Relaxed structures: P-3m1 HfTe2(0001) on R-3c Al2O3(01-12)

7 cells of HfTe2(0001) on 4 of Al2O3(01-12), with [1-540] along [01-1-1]; the film is strained by +4.6% and −2.5% in the plane and −0.8% along its normal. The learned potential PET-MAD placed the film on the substrate, for up to three pairs of terminations. DFT then relaxed up to 6 Å on each side of the interface, with the rest of the substrate held and the rest of the film rigid, and the same atoms of each slab alone.

The interface (80 Al, 14 Hf, 120 O and 28 Te atoms), relaxed in r2SCAN+rVV10:
242
Lattice="0 10.229 0 -9.4981 -5.1145 0 0 0 43.2" pbc="T T F"
O -5.515 -1.54 7.149
O -6.357 1.017 7.147
O -1.608 1.017 7.147
O -5.515 3.574 7.149
O -0.766 3.575 7.149
O -6.357 6.132 7.147
O -1.608 6.132 7.147
O -0.766 8.689 7.149
Al -6.988 -2.434 7.556
Al -4.884 0.123 7.556
Al -0.135 0.123 7.556
Al -6.988 2.68 7.556
Al -2.239 2.68 7.556
Al -4.884 5.237 7.556
Al -0.135 5.237 7.556
Al -2.239 7.795 7.556
O -8.568 -3.517 8.062
O -8.053 -0.961 8.062
O -3.304 -0.961 8.062
O -8.568 1.597 8.062
O -3.819 1.597 8.062
O -8.053 4.154 8.062
O -3.304 4.154 8.062
O -3.819 6.712 8.062
Al -9.48 -2.083 8.838
Al -4.731 -2.083 8.838
Al -7.141 0.474 8.837
Al -2.392 0.474 8.837
Al -9.48 3.032 8.838
Al -4.731 3.032 8.838
Al -7.141 5.589 8.837
Al -2.392 5.589 8.837
O -6.388 -2.823 9.287
O -5.484 -0.265 9.287
O -0.735 -0.265 9.287
O -6.388 2.291 9.287
O -1.639 2.291 9.287
O -5.484 4.849 9.287
O -0.735 4.849 9.287
O -1.639 7.406 9.287
O -8.762 -1.997 10.564
O -4.013 -1.997 10.564
O -7.86 0.562 10.563
O -3.111 0.562 10.563
O -8.762 3.118 10.564
O -4.013 3.118 10.564
O -7.86 5.676 10.563
O -3.111 5.676 10.563
Al -7.122 -2.767 10.949
Al -7.122 2.348 10.949
Al -2.373 2.348 10.949
Al -2.373 7.463 10.949
Al -4.75 -0.209 10.95
Al -4.75 4.905 10.95
Al -0.001 4.905 10.95
Al -0.001 10.02 10.95
O -6.203 -1.324 11.657
O -5.669 1.233 11.657
O -0.92 1.233 11.657
O -6.203 3.791 11.657
O -1.454 3.791 11.657
O -5.669 6.348 11.657
O -0.92 6.348 11.657
O -1.454 8.905 11.657
Al -4.749 -2.439 12.365
Al -7.124 0.119 12.365
Al -2.375 0.119 12.365
Al -4.749 2.676 12.365
Al 0 2.676 12.365
Al -7.124 5.233 12.365
Al -2.375 5.233 12.365
Al 0 7.79 12.365
O -7.851 -3.206 12.72
O -8.771 -0.649 12.72
O -4.022 -0.649 12.72
O -7.851 1.909 12.72
O -3.102 1.909 12.72
O -8.771 4.466 12.72
O -4.022 4.466 12.72
O -3.102 7.023 12.72
O -5.476 -2.352 14.066
O -6.396 0.206 14.066
O -1.647 0.206 14.066
O -5.476 2.763 14.066
O -0.727 2.763 14.066
O -6.396 5.32 14.066
O -1.647 5.32 14.066
O -0.727 7.878 14.066
Al -7.124 -3.119 14.421
Al -4.749 -0.561 14.421
Al -7.124 1.996 14.421
Al -2.375 1.996 14.421
Al -4.749 4.553 14.421
Al 0 4.553 14.421
Al -2.375 7.11 14.421
Al 0 9.668 14.421
O -8.578 -4.234 15.129
O -8.044 -1.676 15.129
O -3.295 -1.676 15.129
O -8.578 0.881 15.129
O -3.829 0.881 15.129
O -8.044 3.438 15.129
O -3.295 3.438 15.129
O -3.829 5.995 15.129
Al -7.124 -0.234 15.837
Al -2.375 -0.234 15.837
Al -4.749 2.323 15.837
Al 0 2.323 15.837
Al -7.124 4.881 15.837
Al -2.375 4.881 15.837
Al -4.749 7.438 15.837
Al 0 7.438 15.837
O -5.476 -1.001 16.192
O -6.396 1.556 16.192
O -1.647 1.556 16.192
O -5.476 4.113 16.192
O -0.727 4.114 16.192
O -6.396 6.671 16.192
O -1.647 6.671 16.192
O -0.727 9.228 16.192
O -8.771 -2.704 17.538
O -7.851 -0.147 17.538
O -3.102 -0.147 17.538
O -8.771 2.411 17.538
O -4.022 2.411 17.538
O -7.851 4.968 17.538
O -3.102 4.968 17.538
O -4.022 7.525 17.538
Al -7.124 -3.471 17.893
Al -4.749 -0.914 17.893
Al -7.124 1.643 17.893
Al -2.375 1.643 17.893
Al -4.749 4.201 17.893
Al 0 4.201 17.893
Al -2.375 6.758 17.893
Al 0 9.315 17.893
O -6.202 -2.03 18.587
O -5.669 0.527 18.588
O -0.921 0.526 18.588
O -6.204 3.084 18.587
O -1.453 3.084 18.584
O -5.669 5.641 18.587
O -0.919 5.643 18.586
O -1.454 8.199 18.59
Al -7.119 -0.588 19.301
Al -2.373 -0.589 19.304
Al -4.748 1.967 19.297
Al 0.001 1.967 19.294
Al -7.127 4.525 19.297
Al -2.374 4.526 19.293
Al -4.748 7.083 19.297
Al 0 7.084 19.301
O -7.855 -3.913 19.686
O -8.761 -1.356 19.687
O -4.015 -1.356 19.692
O -7.857 1.2 19.693
O -3.109 1.2 19.692
O -8.766 3.757 19.693
O -4.015 3.757 19.688
O -3.106 6.316 19.686
O -6.391 -0.535 20.972
O -1.65 -0.532 20.981
O -5.482 2.025 20.965
O -0.731 2.023 20.958
O -6.395 4.582 20.963
O -1.636 4.581 20.954
O -5.475 7.136 20.965
O -0.726 7.138 20.974
Al -7.127 -3.829 21.402
Al -9.475 -1.263 21.401
Al -4.729 -1.274 21.414
Al -7.141 1.282 21.415
Al -2.383 1.275 21.412
Al -9.494 3.836 21.416
Al -4.742 3.847 21.402
Al -2.386 6.408 21.404
O -8.047 -2.395 22.174
O -8.566 0.166 22.188
O -3.814 0.171 22.19
O -8.051 2.722 22.192
O -3.301 2.719 22.183
O -8.567 5.279 22.164
O -3.821 5.276 22.16
O -3.299 7.836 22.181
Al -6.994 -0.922 22.718
Al -2.255 -0.913 22.747
Al -4.871 1.644 22.689
Al -0.11 1.642 22.675
Al -7.007 4.206 22.701
Al -2.25 4.198 22.673
Al -4.863 6.751 22.707
Al -0.126 6.754 22.727
O -5.497 -1.804 23.093
O -6.352 0.753 23.098
O -1.59 0.765 23.109
O -5.514 3.319 23.092
O -0.752 3.32 23.078
O -6.361 5.874 23.096
O -1.627 5.863 23.086
O -0.763 8.427 23.108
Te -7.058 -1.668 25.902
Te -2.957 -0.95 25.881
Te -1.634 2.684 25.939
Te -8.382 4.883 25.869
Te -4.306 5.619 25.868
Te -0.19 6.339 25.921
Te -5.665 1.949 25.975
Hf -8.879 -3.109 27.613
Hf -4.79 -2.386 27.603
Hf -6.134 4.201 27.628
Hf -2.06 4.923 27.627
Hf -0.701 8.575 27.621
Hf -7.481 0.539 27.694
Hf -3.436 1.279 27.671
Te -6.62 6.432 29.338
Te -2.541 7.159 29.335
Te -9.334 -0.897 29.378
Te -5.234 -0.195 29.39
Te -1.174 0.556 29.363
Te -7.966 2.789 29.372
Te -3.899 3.525 29.373
Te -7.082 -1.562 32.634
Te -3.011 -0.831 32.634
Te -5.725 2.091 32.634
Te -1.654 2.822 32.634
Te -8.439 5.014 32.634
Te -4.368 5.745 32.634
Te -0.297 6.475 32.634
Hf -8.913 -2.98 34.361
Hf -4.842 -2.249 34.361
Hf -7.556 0.674 34.361
Hf -3.485 1.404 34.361
Hf -6.199 4.327 34.361
Hf -2.128 5.058 34.361
Hf -0.771 8.711 34.361
Te -9.387 -0.752 36.096
Te -5.316 -0.022 36.096
Te -1.246 0.709 36.096
Te -8.03 2.901 36.096
Te -3.959 3.631 36.096
Te -6.673 6.554 36.096
Te -2.603 7.285 36.096

The strained slab of P-3m1 HfTe2(0001) alone (14 Hf and 28 Te atoms), relaxed in r2SCAN+rVV10:
42
Lattice="0 10.229 0 -9.4981 -5.1145 0 0 0 24" pbc="T T F"
Te -6.99 -1.66 6.887
Te -2.918 -0.929 6.887
Te -5.633 1.993 6.889
Te -1.562 2.725 6.889
Te -8.346 4.916 6.888
Te -4.277 5.646 6.889
Te -0.205 6.377 6.887
Hf -8.816 -3.086 8.624
Hf -4.748 -2.353 8.623
Hf -7.461 0.566 8.623
Hf -3.388 1.298 8.62
Hf -6.103 4.219 8.624
Hf -2.035 4.953 8.624
Hf -0.675 8.604 8.622
Te -9.295 -0.856 10.353
Te -5.224 -0.122 10.35
Te -1.153 0.607 10.351
Te -7.938 2.797 10.352
Te -3.867 3.528 10.352
Te -6.581 6.451 10.353
Te -2.511 7.183 10.352
Te -7.054 -1.526 13.651
Te -2.984 -0.795 13.651
Te -5.698 2.127 13.651
Te -1.627 2.858 13.651
Te -8.411 5.05 13.651
Te -4.341 5.781 13.651
Te -0.27 6.511 13.651
Hf -8.885 -2.944 15.379
Hf -4.815 -2.213 15.379
Hf -7.528 0.71 15.379
Hf -3.458 1.44 15.379
Hf -6.171 4.363 15.379
Hf -2.101 5.093 15.379
Hf -0.744 8.747 15.379
Te -9.36 -0.717 17.113
Te -5.289 0.014 17.113
Te -1.218 0.745 17.113
Te -8.003 2.937 17.113
Te -3.932 3.667 17.113
Te -6.646 6.59 17.113
Te -2.575 7.321 17.113
